Relaxed crystal structures

Fe2CuGe (P4/mmm), relaxed in r2SCAN:
{"group": "P4/mmm", "cell": {"a": 3.605, "c": 3.793}, "sites": [["Ge", "1a", 0, 0, 0], ["Cu", "1c", 0.5, 0.5, 0], ["Fe", "2e", 0, 0.5, 0.5]]}

Fe2PdGe (P4/mmm), relaxed in r2SCAN:
{"group": "P4/mmm", "cell": {"a": 3.672, "c": 3.989}, "sites": [["Ge", "1a", 0, 0, 0], ["Pd", "1c", 0.5, 0.5, 0], ["Fe", "2e", 0, 0.5, 0.5]]}

Fe2IrGe (F-43m), relaxed in r2SCAN:
{"group": "F-43m", "cell": {"a": 5.914}, "sites": [["Ge", "4a", 0, 0, 0], ["Fe", "4b", 0.5, 0.5, 0.5], ["Fe", "4c", 0.25, 0.25, 0.25], ["Ir", "4d", 0.75, 0.75, 0.75]]}

Fe3Ge (Fm-3m), relaxed in PBE:
{"group": "Fm-3m", "cell": {"a": 5.719}, "sites": [["Ge", "4a", 0, 0, 0], ["Fe", "4b", 0.5, 0.5, 0.5], ["Fe", "8c", 0.25, 0.25, 0.25]]}

Fe2PtGe (F-43m), relaxed in r2SCAN:
{"group": "F-43m", "cell": {"a": 5.986}, "sites": [["Ge", "4a", 0, 0, 0], ["Fe", "4b", 0.5, 0.5, 0.5], ["Fe", "4c", 0.25, 0.25, 0.25], ["Pt", "4d", 0.75, 0.75, 0.75]]}
